Relaxed structures from a DFT study of an adlayer of acac on Si-terminated NiSi2(111)

They can include metastable forms and reference structures, such as a clean host or a free molecule. Learned potentials proposed many of the starting structures, and made any amorphous part.

A slab (C15H21Ni48O6Si96), relaxed in rev-vdW-DF2 with the first 72 atoms held:
186
Lattice="13.3188 0 0 -6.6594 11.5344 0 0 0 32.5" pbc="T T F"
Si 2.22 0 6
Si 8.879 0 6
Si -1.11 1.922 6
Si 5.549 1.922 6
Si 2.22 3.845 6
Si 8.879 3.845 6
Si -1.11 5.767 6
Si 5.55 5.767 6
Si -4.44 7.69 6
Si 2.22 7.69 6
Si -1.11 9.612 6
Si 5.55 9.612 6
Ni 4.44 0 6.785
Ni 11.099 0 6.785
Ni 1.11 1.922 6.785
Ni 7.769 1.922 6.785
Ni -2.22 3.845 6.785
Ni 4.44 3.845 6.785
Ni 1.11 5.767 6.785
Ni 7.769 5.767 6.785
Ni -2.22 7.69 6.785
Ni 4.44 7.69 6.785
Ni -5.549 9.612 6.785
Ni 1.11 9.612 6.785
Si 0 0 7.57
Si 6.659 0 7.57
Si 3.33 1.922 7.57
Si 9.989 1.922 7.57
Si 0 3.845 7.57
Si 6.659 3.845 7.57
Si -3.33 5.767 7.57
Si 3.33 5.767 7.57
Si 0 7.69 7.57
Si 6.659 7.69 7.57
Si -3.33 9.612 7.57
Si 3.33 9.612 7.57
Si 4.44 0 9.139
Si 11.099 0 9.139
Si 1.11 1.922 9.139
Si 7.769 1.922 9.139
Si -2.22 3.845 9.139
Si 4.44 3.845 9.139
Si 1.11 5.767 9.139
Si 7.769 5.767 9.139
Si -2.22 7.69 9.139
Si 4.44 7.69 9.139
Si -5.549 9.612 9.139
Si 1.11 9.612 9.139
Ni 0 0 9.924
Ni 6.659 0 9.924
Ni 3.33 1.922 9.924
Ni 9.989 1.922 9.924
Ni 0 3.845 9.924
Ni 6.659 3.845 9.924
Ni -3.33 5.767 9.924
Ni 3.33 5.767 9.924
Ni 0 7.69 9.924
Ni 6.659 7.69 9.924
Ni -3.33 9.612 9.924
Ni 3.33 9.612 9.924
Si 2.22 0 10.709
Si 8.879 0 10.709
Si -1.11 1.922 10.709
Si 5.549 1.922 10.709
Si 2.22 3.845 10.709
Si 8.879 3.845 10.709
Si -1.11 5.767 10.709
Si 5.55 5.767 10.709
Si -4.44 7.69 10.709
Si 2.22 7.69 10.709
Si -1.11 9.612 10.709
Si 5.55 9.612 10.709
Si 0.011 0.009 12.289
Si 6.663 0.011 12.275
Si 3.335 1.928 12.287
Si 10 1.933 12.281
Si 6.671 3.849 12.288
Si 0.005 3.86 12.283
Si -3.324 5.779 12.278
Si 3.338 5.777 12.294
Si 0.002 7.704 12.278
Si 6.667 7.706 12.288
Si -3.309 9.63 12.281
Si 3.333 9.632 12.288
Ni -1.096 1.94 13.042
Ni 5.563 5.775 13.044
Ni -4.421 7.713 13.041
Ni 2.217 7.71 13.029
Ni 2.228 0.001 13.068
Ni 8.867 0.021 13.062
Ni 5.557 1.923 13.053
Ni 2.22 3.845 13.066
Ni 8.898 3.847 13.062
Ni -1.117 5.781 13.053
Ni -1.09 9.624 13.08
Ni 5.554 9.618 13.057
Si 11.102 0.012 13.811
Si 4.446 3.849 13.845
Si 1.111 5.781 13.809
Si 7.782 5.777 13.808
Si 4.443 0.004 13.869
Si 1.109 1.918 13.885
Si 7.765 1.938 13.886
Si -2.201 3.846 13.88
Si -2.215 7.7 13.866
Si 4.431 7.688 13.866
Si 1.131 9.621 13.889
Si 7.768 9.611 13.865
Si -4.406 7.702 15.432
Si 2.212 7.706 15.437
Si 8.869 0.048 15.466
Si -1.105 1.934 15.454
Si 5.543 1.915 15.451
Si 2.221 3.837 15.48
Si 8.928 3.848 15.468
Si -1.111 5.798 15.453
Si 5.566 5.768 15.471
Si -1.071 9.625 15.474
Si 5.531 9.609 15.49
Si -4.432 11.522 15.472
Ni 11.089 0.029 16.069
Ni 4.447 3.841 16.13
Ni 1.108 5.79 16.063
Ni 7.813 5.783 16.064
Ni 1.103 1.895 16.19
Ni 7.756 1.978 16.201
Ni -2.164 3.862 16.195
Ni -2.195 7.719 16.178
Ni 4.415 7.666 16.151
Ni 1.157 9.641 16.207
Ni 7.753 9.58 16.162
Ni -2.213 11.531 16.18
Si 6.671 0.035 16.92
Si 3.329 1.948 16.939
Si 10.03 1.92 16.939
Si 9.977 5.78 16.909
Si 0.051 7.681 16.934
Si -3.351 9.611 16.903
Si 0.073 3.866 16.964
Si 6.635 3.92 16.957
Si 3.316 5.729 16.966
Si 6.612 7.639 16.96
Si 3.403 9.617 16.978
Si 6.631 11.488 16.964
O 6.59 4.387 18.649
O 0.46 4.08 18.664
O 3.046 5.367 18.656
O 6.514 7.286 18.67
O 3.844 9.864 18.665
O 6.432 11.151 18.668
H 8.797 2.893 19.224
H -1.882 5.355 19.189
H 1.505 11.209 19.18
H -4.913 8.995 19.417
C 7.544 4.586 19.542
C 0.193 5.028 19.549
C 7.433 7.119 19.606
H 3.839 7.696 19.637
C 3.565 10.805 19.552
C 12.545 0.273 19.679
H 0.539 1.948 19.685
C 2.514 6.034 19.661
C -1.214 5.088 20.035
C 1.174 5.895 20.042
C 7.902 5.861 19.999
C 2.154 10.879 20.02
C 11.208 0.132 20.055
C 8.225 3.364 20.053
C 7.946 8.377 20.215
H 1.786 9.878 20.299
C 0.156 1.192 20.395
H 7.478 2.615 20.363
H -1.544 4.09 20.369
C 3.445 6.96 20.363
H 7.106 8.975 20.606
H 1.038 0.63 20.747
H 4.322 6.398 20.725
H -1.348 5.821 20.84
H 8.655 5.875 20.788
H 8.688 0.042 20.857
H 10.885 0.774 20.878
H 8.911 3.581 20.881
H 0.852 6.543 20.859
H -4.638 8.195 21.008
H -0.319 1.695 21.247
H 2.969 7.483 21.203

A slab (C15H21Ni48O6Si96), relaxed in rev-vdW-DF2 with the first 72 atoms held:
186
Lattice="13.3188 0 0 -6.6594 11.5344 0 0 0 32.5" pbc="T T F"
Si 2.22 0 6
Si 8.879 0 6
Si -1.11 1.922 6
Si 5.549 1.922 6
Si 2.22 3.845 6
Si 8.879 3.845 6
Si -1.11 5.767 6
Si 5.55 5.767 6
Si -4.44 7.69 6
Si 2.22 7.69 6
Si -1.11 9.612 6
Si 5.55 9.612 6
Ni 4.44 0 6.785
Ni 11.099 0 6.785
Ni 1.11 1.922 6.785
Ni 7.769 1.922 6.785
Ni -2.22 3.845 6.785
Ni 4.44 3.845 6.785
Ni 1.11 5.767 6.785
Ni 7.769 5.767 6.785
Ni -2.22 7.69 6.785
Ni 4.44 7.69 6.785
Ni -5.549 9.612 6.785
Ni 1.11 9.612 6.785
Si 0 0 7.57
Si 6.659 0 7.57
Si 3.33 1.922 7.57
Si 9.989 1.922 7.57
Si 0 3.845 7.57
Si 6.659 3.845 7.57
Si -3.33 5.767 7.57
Si 3.33 5.767 7.57
Si 0 7.69 7.57
Si 6.659 7.69 7.57
Si -3.33 9.612 7.57
Si 3.33 9.612 7.57
Si 4.44 0 9.139
Si 11.099 0 9.139
Si 1.11 1.922 9.139
Si 7.769 1.922 9.139
Si -2.22 3.845 9.139
Si 4.44 3.845 9.139
Si 1.11 5.767 9.139
Si 7.769 5.767 9.139
Si -2.22 7.69 9.139
Si 4.44 7.69 9.139
Si -5.549 9.612 9.139
Si 1.11 9.612 9.139
Ni 0 0 9.924
Ni 6.659 0 9.924
Ni 3.33 1.922 9.924
Ni 9.989 1.922 9.924
Ni 0 3.845 9.924
Ni 6.659 3.845 9.924
Ni -3.33 5.767 9.924
Ni 3.33 5.767 9.924
Ni 0 7.69 9.924
Ni 6.659 7.69 9.924
Ni -3.33 9.612 9.924
Ni 3.33 9.612 9.924
Si 2.22 0 10.709
Si 8.879 0 10.709
Si -1.11 1.922 10.709
Si 5.549 1.922 10.709
Si 2.22 3.845 10.709
Si 8.879 3.845 10.709
Si -1.11 5.767 10.709
Si 5.55 5.767 10.709
Si -4.44 7.69 10.709
Si 2.22 7.69 10.709
Si -1.11 9.612 10.709
Si 5.55 9.612 10.709
Si -0.009 0.018 12.289
Si 6.663 0.003 12.291
Si 3.319 1.948 12.281
Si 10.006 1.936 12.289
Si 0.016 3.861 12.294
Si 6.658 3.878 12.284
Si -3.308 5.781 12.274
Si 3.335 5.772 12.284
Si 0.015 7.69 12.276
Si 6.656 7.7 12.301
Si -3.325 9.618 12.29
Si 3.333 9.607 12.277
Ni 2.214 0.022 13.018
Ni 5.531 1.952 13.011
Ni -4.427 7.679 13.036
Ni -1.095 9.6 13.034
Ni -1.103 1.944 13.059
Ni 2.234 3.857 13.097
Ni 8.893 3.88 13.051
Ni -1.094 5.782 13.077
Ni 5.539 5.774 13.078
Ni 2.226 7.684 13.072
Ni 5.527 9.632 13.069
Ni 2.246 11.523 13.052
Si 7.761 1.932 13.669
Si 4.437 0.006 13.784
Si -5.547 9.616 13.771
Si 11.11 0.03 13.921
Si 1.108 1.924 13.886
Si 4.447 3.846 13.949
Si -2.216 3.857 13.863
Si 1.117 5.765 13.884
Si 7.755 5.783 13.893
Si -2.225 7.696 13.875
Si 4.441 7.692 13.883
Si 1.115 9.607 13.851
Si 2.208 0.011 15.444
Si 5.527 1.926 15.447
Si 8.859 3.849 15.443
Si -1.106 9.604 15.443
Si -1.118 1.963 15.489
Si 2.237 3.84 15.511
Si -1.111 5.786 15.468
Si 5.529 5.762 15.513
Si 2.22 7.686 15.461
Si 8.873 7.688 15.453
Si 5.519 9.655 15.487
Si 2.245 11.519 15.486
Ni 7.74 1.867 15.861
Ni 7.764 9.613 15.999
Ni -2.232 11.524 16.025
Ni 1.115 9.604 16.149
Ni 1.112 1.913 16.19
Ni 11.072 3.881 16.168
Ni 1.112 5.767 16.197
Ni 7.74 5.769 16.207
Ni -2.235 7.721 16.197
Ni 4.425 7.711 16.19
Ni 11.087 0.077 16.256
Ni 4.478 3.803 16.308
Si 6.609 0.019 16.843
Si -0.023 3.825 16.939
Si 3.345 5.753 16.944
Si 9.957 5.809 16.896
Si -0.011 7.707 16.912
Si 3.325 9.649 16.946
Si -3.389 9.685 16.938
Si 3.321 1.82 17.015
Si 9.788 2.029 17.013
Si 6.816 3.706 17.034
Si 6.673 7.758 16.963
Si 6.684 11.488 16.976
O 6.592 0.234 18.524
O 7.425 3.085 18.501
O -3.657 9.847 18.64
O 6.787 11.012 18.648
O 3.167 1.177 18.655
O 6.678 8.212 18.665
C 8.721 2.476 18.771
H 9.57 4.44 19.143
C 7.692 0.169 19.345
H 4.39 6.909 19.307
C 8.602 1.16 19.457
H 1.086 9.568 19.462
C 9.499 3.461 19.638
C 3.888 0.985 19.725
H 11.808 1.256 19.698
H 5.479 2.385 19.653
C 5.839 8.397 19.652
C 6.085 10.901 19.744
H 10.525 3.111 19.828
C -3.06 10.011 19.797
H -2.168 8.09 19.938
C 5.094 7.199 20.119
C 1.086 10.437 20.143
H 9.419 0.954 20.155
H 5.776 6.344 20.248
C 5.632 9.666 20.218
C 4.605 2.16 20.295
H 3.958 3.05 20.283
C -2.667 11.246 20.312
C 12.4 0.654 20.412
C -2.825 8.74 20.545
H -0.001 1.23 20.613
H 8.98 3.59 20.604
H -3.779 8.197 20.651
H 0.191 10.348 20.781
H 1.982 10.397 20.776
H 4.523 7.381 21.037
H 5.011 9.695 21.114
H 11.833 0.518 21.341
H 4.971 1.965 21.31
H -2.154 11.212 21.274
H -2.377 8.903 21.532

A slab (C20H28Ni48O8Si96), relaxed in rev-vdW-DF2 with the first 72 atoms held:
200
Lattice="13.3188 0 0 -6.6594 11.5344 0 0 0 32.5" pbc="T T F"
Si 2.22 0 6
Si 8.879 0 6
Si -1.11 1.922 6
Si 5.549 1.922 6
Si 2.22 3.845 6
Si 8.879 3.845 6
Si -1.11 5.767 6
Si 5.55 5.767 6
Si -4.44 7.69 6
Si 2.22 7.69 6
Si -1.11 9.612 6
Si 5.55 9.612 6
Ni 4.44 0 6.785
Ni 11.099 0 6.785
Ni 1.11 1.922 6.785
Ni 7.769 1.922 6.785
Ni -2.22 3.845 6.785
Ni 4.44 3.845 6.785
Ni 1.11 5.767 6.785
Ni 7.769 5.767 6.785
Ni -2.22 7.69 6.785
Ni 4.44 7.69 6.785
Ni -5.549 9.612 6.785
Ni 1.11 9.612 6.785
Si 0 0 7.57
Si 6.659 0 7.57
Si 3.33 1.922 7.57
Si 9.989 1.922 7.57
Si 0 3.845 7.57
Si 6.659 3.845 7.57
Si -3.33 5.767 7.57
Si 3.33 5.767 7.57
Si 0 7.69 7.57
Si 6.659 7.69 7.57
Si -3.33 9.612 7.57
Si 3.33 9.612 7.57
Si 4.44 0 9.139
Si 11.099 0 9.139
Si 1.11 1.922 9.139
Si 7.769 1.922 9.139
Si -2.22 3.845 9.139
Si 4.44 3.845 9.139
Si 1.11 5.767 9.139
Si 7.769 5.767 9.139
Si -2.22 7.69 9.139
Si 4.44 7.69 9.139
Si -5.549 9.612 9.139
Si 1.11 9.612 9.139
Ni 0 0 9.924
Ni 6.659 0 9.924
Ni 3.33 1.922 9.924
Ni 9.989 1.922 9.924
Ni 0 3.845 9.924
Ni 6.659 3.845 9.924
Ni -3.33 5.767 9.924
Ni 3.33 5.767 9.924
Ni 0 7.69 9.924
Ni 6.659 7.69 9.924
Ni -3.33 9.612 9.924
Ni 3.33 9.612 9.924
Si 2.22 0 10.709
Si 8.879 0 10.709
Si -1.11 1.922 10.709
Si 5.549 1.922 10.709
Si 2.22 3.845 10.709
Si 8.879 3.845 10.709
Si -1.11 5.767 10.709
Si 5.55 5.767 10.709
Si -4.44 7.69 10.709
Si 2.22 7.69 10.709
Si -1.11 9.612 10.709
Si 5.55 9.612 10.709
Si 0.01 0.012 12.296
Si 6.667 0.013 12.28
Si 3.335 1.937 12.296
Si 9.997 1.936 12.28
Si 0.003 3.868 12.29
Si 6.678 3.859 12.29
Si -3.322 5.78 12.28
Si 3.34 5.78 12.296
Si 0.008 7.703 12.28
Si 6.665 7.705 12.296
Si -3.311 9.626 12.29
Si 3.333 9.635 12.29
Ni -1.106 1.944 13.03
Ni 5.566 1.937 13.03
Ni -4.423 7.705 13.03
Ni 2.224 7.712 13.03
Ni 2.229 0.006 13.051
Ni 8.871 0.024 13.063
Ni 8.904 3.849 13.063
Ni 2.22 3.856 13.051
Ni -1.118 5.791 13.063
Ni 5.559 5.773 13.051
Ni -1.085 9.617 13.063
Ni 5.55 9.623 13.051
Si 4.451 0.011 13.82
Si 11.103 0.016 13.82
Si 1.114 5.783 13.82
Si 7.781 5.779 13.82
Si 1.107 1.923 13.871
Si 7.766 1.945 13.891
Si 4.442 3.843 13.871
Si -2.199 3.853 13.891
Si -2.223 7.712 13.891
Si 4.436 7.691 13.871
Si -5.547 9.61 13.871
Si 1.131 9.62 13.891
Si -1.111 1.943 15.442
Si 5.567 1.932 15.443
Si -4.422 7.699 15.442
Si 2.219 7.71 15.442
Si 8.869 0.056 15.475
Si 2.209 3.848 15.492
Si 8.932 3.864 15.475
Si -1.12 5.823 15.475
Si 5.558 5.76 15.492
Si -1.057 9.631 15.475
Si 5.538 9.615 15.492
Si -4.431 11.527 15.492
Ni 4.472 0.014 16.077
Ni 11.095 0.035 16.077
Ni 1.106 5.802 16.077
Ni 7.801 5.782 16.077
Ni 1.091 1.902 16.154
Ni 7.771 1.991 16.207
Ni 4.431 3.819 16.154
Ni -2.162 3.88 16.207
Ni 4.421 7.669 16.154
Ni -2.218 7.758 16.207
Ni 1.168 9.648 16.207
Ni 7.76 9.586 16.154
Si 6.642 0.045 16.936
Si 10.036 1.93 16.937
Si -3.347 5.812 16.937
Si 0.047 7.697 16.937
Si 3.294 1.893 16.984
Si 0.078 3.855 16.983
Si 6.629 3.917 16.983
Si 3.321 5.722 16.984
Si 6.624 7.66 16.984
Si 3.407 9.622 16.983
Si -3.361 9.684 16.983
Si 6.651 11.489 16.984
O 3.122 1.531 18.691
O 0.514 4.1 18.679
O 6.623 4.418 18.679
O 3.095 5.392 18.692
O 6.45 7.299 18.691
O 3.843 9.868 18.679
O -3.366 10.184 18.679
O 6.424 11.159 18.691
H 8.944 3.046 19.18
H -1.836 5.418 19.178
H -1.049 8.808 19.177
H 1.494 11.189 19.178
C 7.583 4.647 19.559
C 0.231 5.046 19.558
C -2.405 10.412 19.558
C 3.56 10.814 19.558
C 12.538 0.289 19.692
C 3.97 1.39 19.692
H 0.541 1.955 19.681
H 4.754 3.366 19.68
C 2.549 6.056 19.693
C 7.296 7.159 19.693
H 3.868 7.723 19.682
H -5.239 9.135 19.681
C 8.35 3.457 20.025
C -1.183 5.113 20.024
C -1.64 9.222 20.024
C 2.147 10.881 20.024
C 11.196 0.148 20.063
C 4.519 0.158 20.062
C 1.207 5.915 20.063
C 7.846 5.927 20.064
H 7.66 2.65 20.323
H -1.535 4.111 20.324
H -2.331 8.416 20.325
H 1.793 9.88 20.322
C 0.144 1.216 20.403
C 4.311 2.655 20.402
C 3.473 6.983 20.403
C 7.636 8.424 20.403
H 1.022 0.655 20.77
H 3.386 3.136 20.767
H -1.316 5.824 20.85
H 4.352 6.423 20.769
H 6.711 8.905 20.765
H -0.957 9.462 20.849
H 8.673 0.058 20.85
H 5.244 0.196 20.878
H 10.867 0.795 20.879
H 9.03 3.698 20.852
H 8.57 5.966 20.881
H 0.877 6.561 20.879
H -0.338 1.735 21.241
H 5 2.497 21.241
H 2.991 7.501 21.242
H 8.324 8.266 21.243

A slab (C20H28Ni48O8Si96), relaxed in rev-vdW-DF2 with the first 72 atoms held:
200
Lattice="13.3188 0 0 -6.6594 11.5344 0 0 0 32.5" pbc="T T F"
Si 2.22 0 6
Si 8.879 0 6
Si -1.11 1.922 6
Si 5.549 1.922 6
Si 2.22 3.845 6
Si 8.879 3.845 6
Si -1.11 5.767 6
Si 5.55 5.767 6
Si -4.44 7.69 6
Si 2.22 7.69 6
Si -1.11 9.612 6
Si 5.55 9.612 6
Ni 4.44 0 6.785
Ni 11.099 0 6.785
Ni 1.11 1.922 6.785
Ni 7.769 1.922 6.785
Ni -2.22 3.845 6.785
Ni 4.44 3.845 6.785
Ni 1.11 5.767 6.785
Ni 7.769 5.767 6.785
Ni -2.22 7.69 6.785
Ni 4.44 7.69 6.785
Ni -5.549 9.612 6.785
Ni 1.11 9.612 6.785
Si 0 0 7.57
Si 6.659 0 7.57
Si 3.33 1.922 7.57
Si 9.989 1.922 7.57
Si 0 3.845 7.57
Si 6.659 3.845 7.57
Si -3.33 5.767 7.57
Si 3.33 5.767 7.57
Si 0 7.69 7.57
Si 6.659 7.69 7.57
Si -3.33 9.612 7.57
Si 3.33 9.612 7.57
Si 4.44 0 9.139
Si 11.099 0 9.139
Si 1.11 1.922 9.139
Si 7.769 1.922 9.139
Si -2.22 3.845 9.139
Si 4.44 3.845 9.139
Si 1.11 5.767 9.139
Si 7.769 5.767 9.139
Si -2.22 7.69 9.139
Si 4.44 7.69 9.139
Si -5.549 9.612 9.139
Si 1.11 9.612 9.139
Ni 0 0 9.924
Ni 6.659 0 9.924
Ni 3.33 1.922 9.924
Ni 9.989 1.922 9.924
Ni 0 3.845 9.924
Ni 6.659 3.845 9.924
Ni -3.33 5.767 9.924
Ni 3.33 5.767 9.924
Ni 0 7.69 9.924
Ni 6.659 7.69 9.924
Ni -3.33 9.612 9.924
Ni 3.33 9.612 9.924
Si 2.22 0 10.709
Si 8.879 0 10.709
Si -1.11 1.922 10.709
Si 5.549 1.922 10.709
Si 2.22 3.845 10.709
Si 8.879 3.845 10.709
Si -1.11 5.767 10.709
Si 5.55 5.767 10.709
Si -4.44 7.69 10.709
Si 2.22 7.69 10.709
Si -1.11 9.612 10.709
Si 5.55 9.612 10.709
Si 6.674 0.015 12.296
Si 13.315 0.005 12.283
Si 3.335 1.936 12.287
Si 9.992 1.934 12.301
Si 0.013 3.857 12.296
Si 6.668 3.863 12.28
Si -3.326 5.773 12.308
Si 3.338 5.781 12.279
Si 0.014 7.698 12.293
Si 6.661 7.706 12.281
Si -3.329 9.619 12.283
Si 3.351 9.619 12.312
Ni 8.889 0.01 13.033
Ni -1.105 1.927 13.033
Ni 5.564 1.951 13.028
Ni -1.094 5.777 13.03
Ni 5.549 5.777 13.042
Ni -4.448 7.71 13.034
Ni -1.102 9.615 13.046
Ni -4.452 11.533 13.021
Ni 8.866 3.841 13.067
Ni 2.242 3.862 13.057
Ni 2.229 7.687 13.058
Ni 5.581 9.62 13.086
Si 4.435 0.015 13.751
Si 1.11 1.922 13.815
Si -2.216 3.852 13.835
Si 7.77 5.785 13.824
Si 1.125 9.616 13.85
Si 11.099 0.003 13.886
Si 7.765 1.906 13.917
Si 4.459 3.853 13.886
Si 1.105 5.765 13.892
Si -2.231 7.68 13.854
Si 4.447 7.694 13.856
Si -5.523 9.623 13.957
Si 2.214 0.015 15.45
Si 5.555 5.796 15.442
Si -1.111 9.631 15.447
Si -1.111 1.931 15.468
Si 5.569 1.942 15.456
Si 8.853 3.826 15.507
Si 2.252 3.867 15.461
Si -1.113 5.779 15.493
Si -4.448 7.719 15.467
Si 2.215 7.674 15.491
Si 5.604 9.63 15.533
Si 2.218 11.519 15.489
Ni 4.418 0.067 15.97
Ni 1.115 1.945 16.069
Ni 11.082 3.851 16.098
Ni 7.759 5.784 16.079
Ni -2.242 7.687 16.123
Ni 4.458 7.703 16.14
Ni 1.105 9.596 16.121
Ni 11.106 0.014 16.166
Ni 7.75 1.866 16.224
Ni 4.494 3.879 16.198
Ni 1.094 5.753 16.202
Ni -5.474 9.663 16.309
Si 3.311 1.934 16.865
Si 3.335 5.788 16.916
Si -0.017 0.08 17.014
Si 9.987 1.98 16.997
Si -0.06 3.799 16.971
Si 6.728 3.838 16.997
Si 9.98 5.737 16.963
Si -0.045 7.728 17.002
Si 6.699 7.684 16.956
Si 3.316 9.58 16.959
Si -3.072 9.705 17.082
Si -0.147 11.408 17.066
H 9.116 0.016 18.415
O -2.256 9.992 18.56
O -0.111 3.337 18.682
O 7.143 4.047 18.701
O 9.696 5.457 18.681
O -0.21 7.759 18.693
O 3.464 9.317 18.739
O -0.084 0.409 18.759
O 10.072 2.26 18.791
C -1.058 10.778 18.822
H 4.456 1.08 19.07
H 1.924 4.998 19.219
H 4.759 5.162 19.25
C 9.797 0.015 19.273
H -4.791 10.292 19.354
C 0.877 3.181 19.545
H -3.048 7.939 19.495
C 5.2 0.483 19.62
C 0.919 0.642 19.6
C 6.85 4.99 19.575
C 9.107 6.154 19.624
C 0.268 8.678 19.585
C -0.075 9.985 19.62
C 3.653 10.302 19.591
C 10.225 1.296 19.655
H 6.08 1.119 19.813
C 1.347 1.925 19.952
C 7.775 5.943 20.015
C 1.474 4.436 20.068
C 5.453 4.974 20.096
H 2.036 7.57 20.096
C -5.098 10.963 20.179
C -3.374 7.208 20.26
H 5.502 9.629 20.362
H 0.435 10.566 20.394
H 5.202 3.97 20.474
H 0.682 5.093 20.46
H 4.764 0.179 20.589
H -2.44 6.762 20.641
C 1.185 8.06 20.597
H 2.157 1.952 20.684
C 4.512 9.923 20.75
H 2.238 4.26 20.835
H 7.414 6.608 20.802
H -5.826 10.394 20.782
H -4.223 11.2 20.795
H 11.966 1.478 20.874
C 10.886 1.702 20.931
H 5.282 5.727 20.876
H 10.781 2.788 21.047
H -3.894 7.735 21.07
H 0.646 7.287 21.17
H 4.082 9.031 21.231
H 1.561 8.811 21.305
H 4.627 10.719 21.49
H 10.464 1.185 21.802

A slab (C20H28Ni48O8Si96), relaxed in rev-vdW-DF2 with the first 72 atoms held:
200
Lattice="13.3188 0 0 -6.6594 11.5344 0 0 0 32.5" pbc="T T F"
Si 2.22 0 6
Si 8.879 0 6
Si -1.11 1.922 6
Si 5.549 1.922 6
Si 2.22 3.845 6
Si 8.879 3.845 6
Si -1.11 5.767 6
Si 5.55 5.767 6
Si -4.44 7.69 6
Si 2.22 7.69 6
Si -1.11 9.612 6
Si 5.55 9.612 6
Ni 4.44 0 6.785
Ni 11.099 0 6.785
Ni 1.11 1.922 6.785
Ni 7.769 1.922 6.785
Ni -2.22 3.845 6.785
Ni 4.44 3.845 6.785
Ni 1.11 5.767 6.785
Ni 7.769 5.767 6.785
Ni -2.22 7.69 6.785
Ni 4.44 7.69 6.785
Ni -5.549 9.612 6.785
Ni 1.11 9.612 6.785
Si 0 0 7.57
Si 6.659 0 7.57
Si 3.33 1.922 7.57
Si 9.989 1.922 7.57
Si 0 3.845 7.57
Si 6.659 3.845 7.57
Si -3.33 5.767 7.57
Si 3.33 5.767 7.57
Si 0 7.69 7.57
Si 6.659 7.69 7.57
Si -3.33 9.612 7.57
Si 3.33 9.612 7.57
Si 4.44 0 9.139
Si 11.099 0 9.139
Si 1.11 1.922 9.139
Si 7.769 1.922 9.139
Si -2.22 3.845 9.139
Si 4.44 3.845 9.139
Si 1.11 5.767 9.139
Si 7.769 5.767 9.139
Si -2.22 7.69 9.139
Si 4.44 7.69 9.139
Si -5.549 9.612 9.139
Si 1.11 9.612 9.139
Ni 0 0 9.924
Ni 6.659 0 9.924
Ni 3.33 1.922 9.924
Ni 9.989 1.922 9.924
Ni 0 3.845 9.924
Ni 6.659 3.845 9.924
Ni -3.33 5.767 9.924
Ni 3.33 5.767 9.924
Ni 0 7.69 9.924
Ni 6.659 7.69 9.924
Ni -3.33 9.612 9.924
Ni 3.33 9.612 9.924
Si 2.22 0 10.709
Si 8.879 0 10.709
Si -1.11 1.922 10.709
Si 5.549 1.922 10.709
Si 2.22 3.845 10.709
Si 8.879 3.845 10.709
Si -1.11 5.767 10.709
Si 5.55 5.767 10.709
Si -4.44 7.69 10.709
Si 2.22 7.69 10.709
Si -1.11 9.612 10.709
Si 5.55 9.612 10.709
Si 0.013 0.011 12.294
Si 6.669 0.012 12.279
Si 3.336 1.929 12.296
Si 10.002 1.933 12.282
Si 6.674 3.85 12.294
Si 0.008 3.859 12.284
Si -3.325 5.778 12.28
Si 3.339 5.779 12.297
Si 0.002 7.707 12.283
Si 6.67 7.71 12.289
Si -3.311 9.633 12.291
Si 3.335 9.634 12.29
Ni -1.095 1.94 13.04
Ni 5.561 1.92 13.045
Ni -1.115 5.777 13.044
Ni 5.564 5.781 13.034
Ni -4.424 7.71 13.034
Ni 2.219 7.713 13.028
Ni 2.228 0.005 13.052
Ni 8.877 0.022 13.063
Ni 2.22 3.849 13.055
Ni 8.902 3.845 13.063
Ni -1.09 9.63 13.075
Ni 5.555 9.622 13.052
Si 11.109 0.014 13.823
Si 4.451 3.85 13.836
Si 1.112 5.781 13.81
Si 7.781 5.776 13.816
Si -2.215 7.7 13.848
Si 4.437 0.008 13.887
Si 1.116 1.917 13.899
Si 7.765 1.936 13.89
Si -2.198 3.845 13.888
Si 4.436 7.693 13.861
Si -5.545 9.614 13.887
Si 1.128 9.624 13.891
Si -1.101 5.786 15.447
Si -4.414 7.695 15.442
Si 2.213 7.713 15.441
Si 8.871 0.05 15.474
Si -1.095 1.933 15.453
Si 5.549 1.918 15.464
Si 2.22 3.851 15.486
Si 8.926 3.854 15.475
Si 5.573 5.78 15.465
Si -1.07 9.636 15.487
Si 5.543 9.616 15.489
Si -4.449 11.522 15.495
Ni 11.098 0.031 16.081
Ni 4.454 3.856 16.099
Ni 1.117 5.793 16.066
Ni 7.809 5.784 16.076
Ni -2.189 7.705 16.131
Ni 4.42 7.677 16.14
Ni 4.424 0.004 16.186
Ni 1.108 1.906 16.199
Ni 7.759 1.977 16.206
Ni -2.162 3.86 16.203
Ni 7.758 9.58 16.179
Ni 1.157 9.651 16.208
Si 6.644 0.039 16.947
Si 10.031 1.922 16.933
Si -3.334 5.793 16.918
Si 0.042 7.684 16.933
Si 3.327 2.005 16.989
Si 0.077 3.865 16.985
Si 6.631 3.928 16.98
Si 3.335 5.734 16.965
Si 6.617 7.65 16.982
Si -3.342 9.554 16.966
Si 3.405 9.618 16.977
Si 6.636 11.486 17.01
H -4.143 11.524 18.531
O 0.503 4.141 18.676
O 6.62 4.356 18.691
O 3.105 5.407 18.667
O 6.416 7.265 18.678
O 3.827 9.841 18.678
O 6.408 11.181 18.734
O 3.488 2.249 18.789
O -3.111 9.283 18.753
H 8.983 3.056 19.142
H -1.821 5.516 19.148
H 1.45 11.108 19.182
C -3.354 11.527 19.289
C 7.592 4.624 19.549
C 0.237 5.105 19.541
C 3.8 1.265 19.595
C -2.815 10.274 19.566
C 3.522 10.781 19.559
C 12.47 0.325 19.7
H 0.43 2.028 19.677
C 2.577 6.061 19.68
C 7.251 7.132 19.692
H 3.919 7.709 19.7
H 7.821 9.18 19.736
C 8.409 3.464 20.003
C -1.177 5.21 20
C 1.231 5.95 20.048
C 7.831 5.911 20.049
C 2.109 10.808 20.027
C 11.127 0.153 20.05
H -0.8 10.081 20.204
H 7.758 2.64 20.341
H -1.55 4.221 20.316
H 1.781 9.795 20.317
C 0.026 1.303 20.408
H 5.781 1.302 20.358
C 3.521 6.956 20.406
C 7.518 8.392 20.446
C -1.814 9.924 20.617
C 4.769 1.624 20.672
H 4.395 6.374 20.747
H 0.9 0.779 20.834
H 10.769 0.807 20.848
H 4.788 2.716 20.785
H 9.114 3.736 20.8
H -1.298 5.939 20.811
H 8.561 5.964 20.86
H 0.915 6.602 20.864
H 6.58 8.749 20.909
H -1.905 8.854 20.851
H 1.959 11.507 20.861
H -0.501 1.841 21.206
H 8.282 8.265 21.223
H 3.053 7.458 21.263
H -1.917 10.52 21.53
H 4.54 1.144 21.632
